Relaxed structures from a DFT study of these cases:
- the reaction Sn* + F* + Hhfac(g) → Sn(hfac)* + HF(g) at a top Sn atom (originally bonded to 5 O and 1 F) on fluorinated rutile SnO2(110), with 9.3 F per nm²
- the reaction Sn(hfac)* + 3 F* → Sn vacancy + SnF3(hfac)(g) at a top Sn atom (originally bonded to 5 O and 1 F) on fluorinated rutile SnO2(110), with 9.3 F per nm²
- the reaction Sn* + 4 F* → Sn vacancy + SnF4(g) at a top Sn atom (originally bonded to 5 O and 1 F) on fluorinated rutile SnO2(110), with 9.3 F per nm²
- the reaction Sn* + 4 F* + Hhfac(g) → Sn vacancy + SnF3(hfac)(g) + HF(g) at a top Sn atom (originally bonded to 5 O and 1 F) on fluorinated rutile SnO2(110), with 9.3 F per nm²
- a top Sn atom (originally bonded to 5 O and 1 F) carrying 1 hfac (the surface has 1 F fewer) on fluorinated rutile SnO2(110), with 9.3 F per nm²

They can include metastable forms and reference structures, such as a clean host or a free molecule. Learned potentials proposed many of the starting structures, and made any amorphous part.

A slab (C5F29HO86Sn48), relaxed in r2SCAN+rVV10 with the first 78 atoms held:
169
Lattice="11.7086 0 0 4.0184 10.9974 0 0 0 35" pbc="T T F"
F 2.622 1.834 6.001
F 5.241 3.667 6.001
F 7.865 5.499 6.001
F 10.487 7.33 6.001
F 13.108 9.16 6
F 4.019 10.996 6
F 7.162 0.92 6.77
F 9.783 2.751 6.77
F 12.404 4.586 6.769
F 3.317 6.419 6.77
F 5.939 8.251 6.77
F 8.559 10.085 6.769
Sn 11.705 0.003 7.896
Sn 2.618 1.837 7.897
Sn 5.239 3.67 7.898
Sn 7.86 5.502 7.898
Sn 10.481 7.336 7.897
Sn 13.102 9.168 7.897
O 9.626 0.187 8.003
O 4.697 1.655 8.011
O 12.247 2.02 8.004
O 7.318 3.487 8.01
O 3.159 3.853 8.006
O 9.939 5.321 8.011
O 5.781 5.686 8.006
O 12.56 7.154 8.012
O 8.402 7.519 8.005
O 3.473 8.987 8.01
O 11.023 9.352 8.005
O 6.094 10.82 8.011
Sn 5.851 0.004 8.1
Sn 8.472 1.837 8.101
Sn 11.093 3.67 8.098
Sn 13.714 5.503 8.1
Sn 4.627 7.336 8.1
Sn 7.248 9.169 8.099
O 7.161 0.921 9.353
O 9.782 2.755 9.352
O 12.402 4.587 9.352
O 3.316 6.42 9.352
O 5.937 8.254 9.352
O 8.558 10.087 9.352
O 11.704 0.006 9.982
O 2.617 1.838 9.983
O 5.239 3.671 9.983
O 7.86 5.503 9.983
O 10.481 7.336 9.983
O 13.102 9.17 9.983
Sn 1.308 0.92 11.277
Sn 3.929 2.753 11.277
Sn 6.55 4.586 11.278
Sn 9.171 6.419 11.278
Sn 11.792 8.252 11.277
Sn 14.413 10.085 11.277
O 9.217 0.772 11.363
Sn 7.162 0.921 11.416
O 5.106 1.071 11.364
O 11.839 2.604 11.364
Sn 9.783 2.753 11.415
O 7.727 2.903 11.363
O 2.751 4.437 11.364
Sn 12.404 4.586 11.414
O 10.348 4.736 11.364
O 5.373 6.27 11.362
Sn 3.317 6.42 11.415
O 12.969 6.569 11.362
O 7.994 8.103 11.363
Sn 5.938 8.252 11.415
O 3.882 8.402 11.363
O 10.614 9.936 11.362
Sn 8.559 10.085 11.415
O 6.503 10.235 11.362
O 11.706 0.004 12.594
O 2.618 1.837 12.595
O 5.239 3.671 12.595
O 7.86 5.504 12.595
O 10.482 7.336 12.595
O 13.102 9.169 12.594
O 7.163 0.924 13.453
O 9.783 2.753 13.455
O 12.404 4.584 13.453
O 3.319 6.419 13.454
O 5.935 8.252 13.453
O 8.557 10.087 13.453
Sn 11.704 0.006 14.625
Sn 2.619 1.836 14.629
Sn 5.24 3.67 14.631
Sn 7.859 5.504 14.626
Sn 10.487 7.34 14.644
Sn 13.096 9.165 14.643
O 9.646 0.15 14.693
O 4.675 1.688 14.682
O 12.273 1.988 14.685
O 7.296 3.52 14.682
O 3.184 3.817 14.69
O 9.917 5.357 14.699
O 5.803 5.652 14.683
O 12.54 7.184 14.672
O 8.429 7.487 14.694
O 3.446 9.02 14.7
O 11.044 9.323 14.67
O 6.07 10.851 14.681
Sn 5.854 0.007 14.764
Sn 8.471 1.836 14.773
Sn 11.093 3.671 14.773
Sn 13.715 5.502 14.768
Sn 4.626 7.336 14.774
Sn 7.248 9.169 14.766
O 7.153 0.924 16.072
O 9.784 2.744 16.064
O 12.406 4.59 16.065
O 3.314 6.415 16.065
O 5.948 8.246 16.06
O 8.558 10.1 16.063
O 11.709 0.018 16.683
O 2.632 1.821 16.695
O 5.248 3.657 16.695
O 7.851 5.494 16.685
O 10.503 7.367 16.712
O 13.065 9.16 16.712
Sn 1.309 0.92 17.949
Sn 3.921 2.761 17.94
Sn 9.174 6.409 17.91
Sn 14.423 10.077 17.906
O 9.23 0.731 18.04
O 11.87 2.568 18.032
O 2.768 4.408 18.038
Sn 6.551 4.584 17.952
O 10.321 4.747 18.012
O 5.398 6.231 18.038
O 8.024 8.073 18.038
O 3.879 8.429 18.006
O 6.476 10.265 18.028
O 5.094 1.111 18.114
Sn 9.792 2.743 18.147
O 7.705 2.928 18.054
Sn 3.315 6.425 18.15
O 12.945 6.606 18.067
Sn 5.944 8.243 18.146
Sn 11.787 8.261 18.057
O 10.627 9.918 18.069
Sn 8.547 10.085 18.134
Sn 7.167 0.921 18.162
Sn 12.398 4.592 18.151
F 2.62 1.837 19.278
F 5.217 3.686 19.265
F 7.869 5.505 19.261
F 10.464 7.22 19.267
F 13.229 9.139 19.269
F 15.719 10.994 19.259
F 9.828 2.727 20.047
F 12.392 4.569 20.048
F 3.341 6.422 20.047
F 5.947 8.258 20.045
F 8.469 10.121 20.042
O 7.399 0.948 20.148
O 11.188 9.192 20.757
F 7.177 3.369 21.102
C 6.8 1.028 21.299
F 9.243 7.595 21.72
C 10.497 9.617 21.665
C 6.539 2.444 21.829
F 5.22 2.721 21.787
C 10.415 10.992 22.081
C 9.66 8.603 22.487
H 5.924 0.225 23.026
F 6.933 2.568 23.099
F 8.591 9.175 23.05
F 10.425 8.095 23.468

A slab (C5F29HO86Sn48), relaxed in r2SCAN+rVV10 with the first 78 atoms held:
169
Lattice="11.7086 0 0 4.0184 10.9974 0 0 0 35" pbc="T T F"
F 2.622 1.834 6.001
F 5.241 3.667 6.001
F 7.865 5.499 6.001
F 10.487 7.33 6.001
F 13.108 9.16 6
F 4.019 10.996 6
F 7.162 0.92 6.77
F 9.783 2.751 6.77
F 12.404 4.586 6.769
F 3.317 6.419 6.77
F 5.939 8.251 6.77
F 8.559 10.085 6.769
Sn 11.705 0.003 7.896
Sn 2.618 1.837 7.897
Sn 5.239 3.67 7.898
Sn 7.86 5.502 7.898
Sn 10.481 7.336 7.897
Sn 13.102 9.168 7.897
O 9.626 0.187 8.003
O 4.697 1.655 8.011
O 12.247 2.02 8.004
O 7.318 3.487 8.01
O 3.159 3.853 8.006
O 9.939 5.321 8.011
O 5.781 5.686 8.006
O 12.56 7.154 8.012
O 8.402 7.519 8.005
O 3.473 8.987 8.01
O 11.023 9.352 8.005
O 6.094 10.82 8.011
Sn 5.851 0.004 8.1
Sn 8.472 1.837 8.101
Sn 11.093 3.67 8.098
Sn 13.714 5.503 8.1
Sn 4.627 7.336 8.1
Sn 7.248 9.169 8.099
O 7.161 0.921 9.353
O 9.782 2.755 9.352
O 12.402 4.587 9.352
O 3.316 6.42 9.352
O 5.937 8.254 9.352
O 8.558 10.087 9.352
O 11.704 0.006 9.982
O 2.617 1.838 9.983
O 5.239 3.671 9.983
O 7.86 5.503 9.983
O 10.481 7.336 9.983
O 13.102 9.17 9.983
Sn 1.308 0.92 11.277
Sn 3.929 2.753 11.277
Sn 6.55 4.586 11.278
Sn 9.171 6.419 11.278
Sn 11.792 8.252 11.277
Sn 14.413 10.085 11.277
O 9.217 0.772 11.363
Sn 7.162 0.921 11.416
O 5.106 1.071 11.364
O 11.839 2.604 11.364
Sn 9.783 2.753 11.415
O 7.727 2.903 11.363
O 2.751 4.437 11.364
Sn 12.404 4.586 11.414
O 10.348 4.736 11.364
O 5.373 6.27 11.362
Sn 3.317 6.42 11.415
O 12.969 6.569 11.362
O 7.994 8.103 11.363
Sn 5.938 8.252 11.415
O 3.882 8.402 11.363
O 10.614 9.936 11.362
Sn 8.559 10.085 11.415
O 6.503 10.235 11.362
O 11.706 0.004 12.594
O 2.618 1.837 12.595
O 5.239 3.671 12.595
O 7.86 5.504 12.595
O 10.482 7.336 12.595
O 13.102 9.169 12.594
O 7.162 0.92 13.444
O 9.785 2.753 13.443
O 12.414 4.589 13.448
O 3.314 6.418 13.455
O 5.941 8.255 13.457
O 8.551 10.08 13.453
Sn 11.704 0.007 14.629
Sn 2.62 1.831 14.614
Sn 10.484 7.332 14.623
Sn 13.1 9.169 14.629
Sn 5.849 0 14.747
O 9.649 0.152 14.676
O 4.679 1.696 14.703
O 12.275 1.987 14.67
O 7.302 3.515 14.663
Sn 5.254 3.679 14.664
Sn 11.096 3.672 14.748
O 3.192 3.816 14.725
O 9.904 5.354 14.703
Sn 7.847 5.498 14.671
O 5.8 5.658 14.666
O 12.54 7.187 14.679
O 8.423 7.483 14.719
O 3.449 9.022 14.687
O 11.043 9.315 14.67
O 6.068 10.846 14.674
Sn 8.474 1.838 14.757
Sn 2.011 5.505 14.78
Sn 4.628 7.34 14.767
Sn 7.245 9.167 14.784
O 7.169 0.89 16.032
O 9.813 2.727 16.035
O 12.374 4.607 16.044
O 3.325 6.435 16.066
O 5.933 8.249 16.077
O 8.553 10.118 16.065
O 2.603 1.787 16.665
O 10.494 7.365 16.679
O 13.095 9.174 16.694
O 15.722 10.996 16.696
O 5.298 3.703 16.751
O 7.795 5.479 16.758
Sn 3.883 2.779 17.841
O 7.736 2.901 17.858
O 2.7 4.423 17.915
Sn 9.162 6.444 17.881
Sn 14.419 10.068 17.94
O 9.239 0.723 18.034
Sn 1.292 0.919 17.957
O 11.861 2.575 18.029
O 10.31 4.772 18.017
O 12.938 6.624 18.044
O 8.029 8.125 18.026
Sn 11.789 8.268 17.958
Sn 7.176 0.935 18.093
O 5.111 1.149 18.089
Sn 9.794 2.75 18.106
Sn 12.374 4.614 18.13
O 5.41 6.226 18.127
Sn 3.32 6.398 18.15
O 3.866 8.421 18.062
O 10.637 9.933 18.052
Sn 8.549 10.123 18.146
O 6.474 10.277 18.063
Sn 6.566 4.546 18.223
Sn 5.95 8.24 18.164
F 2.612 1.859 19.237
F 11.687 0.004 19.284
F 4.82 3.797 19.279
F 7.96 5.695 19.319
F 10.468 7.353 19.253
F 13.109 9.177 19.285
F 9.761 2.717 20.012
F 12.394 4.577 20.031
F 3.257 6.378 20.049
O 7.379 0.74 20.113
F 5.971 8.304 20.064
F 8.603 10.22 20.056
O 7.012 3.52 20.154
C 6.425 3.3 21.237
F 5.835 5.59 21.242
C 6.846 0.888 21.26
F 10.986 9.51 21.358
C 6.367 2.041 21.851
C 5.737 4.475 21.961
C 10.885 10.601 22.114
F 4.446 4.203 22.171
H 5.931 1.965 22.837
F 9.798 10.5 22.879
F 11.961 10.646 22.92
F 6.321 4.679 23.15

A slab (C5F29HO86Sn48), relaxed in r2SCAN+rVV10 with the first 78 atoms held:
169
Lattice="11.7086 0 0 4.0184 10.9974 0 0 0 35" pbc="T T F"
F 2.622 1.834 6.001
F 5.241 3.667 6.001
F 7.865 5.499 6.001
F 10.487 7.33 6.001
F 13.108 9.16 6
F 4.019 10.996 6
F 7.162 0.92 6.77
F 9.783 2.751 6.77
F 12.404 4.586 6.769
F 3.317 6.419 6.77
F 5.939 8.251 6.77
F 8.559 10.085 6.769
Sn 11.705 0.003 7.896
Sn 2.618 1.837 7.897
Sn 5.239 3.67 7.898
Sn 7.86 5.502 7.898
Sn 10.481 7.336 7.897
Sn 13.102 9.168 7.897
O 9.626 0.187 8.003
O 4.697 1.655 8.011
O 12.247 2.02 8.004
O 7.318 3.487 8.01
O 3.159 3.853 8.006
O 9.939 5.321 8.011
O 5.781 5.686 8.006
O 12.56 7.154 8.012
O 8.402 7.519 8.005
O 3.473 8.987 8.01
O 11.023 9.352 8.005
O 6.094 10.82 8.011
Sn 5.851 0.004 8.1
Sn 8.472 1.837 8.101
Sn 11.093 3.67 8.098
Sn 13.714 5.503 8.1
Sn 4.627 7.336 8.1
Sn 7.248 9.169 8.099
O 7.161 0.921 9.353
O 9.782 2.755 9.352
O 12.402 4.587 9.352
O 3.316 6.42 9.352
O 5.937 8.254 9.352
O 8.558 10.087 9.352
O 11.704 0.006 9.982
O 2.617 1.838 9.983
O 5.239 3.671 9.983
O 7.86 5.503 9.983
O 10.481 7.336 9.983
O 13.102 9.17 9.983
Sn 1.308 0.92 11.277
Sn 3.929 2.753 11.277
Sn 6.55 4.586 11.278
Sn 9.171 6.419 11.278
Sn 11.792 8.252 11.277
Sn 14.413 10.085 11.277
O 9.217 0.772 11.363
Sn 7.162 0.921 11.416
O 5.106 1.071 11.364
O 11.839 2.604 11.364
Sn 9.783 2.753 11.415
O 7.727 2.903 11.363
O 2.751 4.437 11.364
Sn 12.404 4.586 11.414
O 10.348 4.736 11.364
O 5.373 6.27 11.362
Sn 3.317 6.42 11.415
O 12.969 6.569 11.362
O 7.994 8.103 11.363
Sn 5.938 8.252 11.415
O 3.882 8.402 11.363
O 10.614 9.936 11.362
Sn 8.559 10.085 11.415
O 6.503 10.235 11.362
O 11.706 0.004 12.594
O 2.618 1.837 12.595
O 5.239 3.671 12.595
O 7.86 5.504 12.595
O 10.482 7.336 12.595
O 13.102 9.169 12.594
O 12.404 4.587 13.448
O 5.938 8.252 13.449
O 7.162 0.921 13.462
O 9.767 2.743 13.459
O 3.317 6.42 13.453
O 8.574 10.097 13.459
Sn 11.703 0.007 14.629
Sn 2.619 1.834 14.629
Sn 5.241 3.668 14.628
Sn 7.86 5.505 14.63
Sn 10.482 7.335 14.63
Sn 13.101 9.171 14.628
O 9.652 0.153 14.691
O 4.671 1.689 14.691
O 12.273 1.986 14.682
O 7.296 3.526 14.688
Sn 11.086 3.664 14.749
O 3.181 3.818 14.689
O 9.914 5.353 14.684
O 5.804 5.654 14.685
O 12.538 7.185 14.686
O 8.427 7.487 14.684
O 3.452 9.022 14.689
Sn 7.255 9.175 14.749
O 11.046 9.314 14.689
O 6.068 10.853 14.682
Sn 5.871 0.016 14.812
Sn 8.452 1.826 14.812
Sn 13.711 5.5 14.77
Sn 4.63 7.339 14.771
O 7.161 0.921 16.123
O 9.8 2.745 16.065
O 12.388 4.576 16.054
O 3.316 6.42 16.056
O 5.954 8.264 16.055
O 8.541 10.094 16.065
O 11.706 0.018 16.7
O 2.617 1.822 16.699
O 5.239 3.665 16.684
O 7.863 5.509 16.696
O 10.478 7.332 16.696
O 13.102 9.174 16.686
Sn 3.921 2.763 17.929
Sn 6.546 4.584 17.936
Sn 9.17 6.419 17.947
Sn 11.795 8.254 17.938
Sn 14.418 10.077 17.933
Sn 1.307 0.921 17.96
O 7.708 2.925 17.981
O 2.749 4.406 18.004
O 5.404 6.251 18.007
O 12.937 6.588 18.008
O 3.884 8.434 18.004
O 10.634 9.915 17.983
O 9.226 0.731 18.079
O 5.095 1.111 18.079
O 11.852 2.566 18.078
Sn 9.779 2.752 18.13
Sn 12.398 4.589 18.137
O 10.316 4.762 18.064
Sn 3.316 6.42 18.132
O 8.026 8.078 18.068
Sn 5.943 8.249 18.138
Sn 8.563 10.087 18.13
O 6.491 10.273 18.082
Sn 7.162 0.923 18.384
F 5.085 3.872 19.222
F 13.257 8.968 19.227
F 2.62 1.851 19.282
F 7.855 5.495 19.276
F 10.482 7.34 19.274
F 15.721 10.99 19.283
F 9.639 2.69 20.038
F 12.391 4.584 20.04
F 3.317 6.419 20.031
F 5.952 8.251 20.041
F 8.716 10.159 20.04
O 6.574 2.089 20.113
O 11.78 10.765 20.114
C 6.512 1.923 21.363
C 11.604 10.811 21.364
F 11.733 8.464 21.547
F 6.331 4.254 21.696
F 4.513 3.071 21.811
F 13.522 9.609 21.996
C 6.974 0.831 22.075
C 5.823 3.085 22.096
C 12.188 9.596 22.099
H 6.872 0.779 23.145
F 5.964 2.992 23.419
F 11.865 9.592 23.393
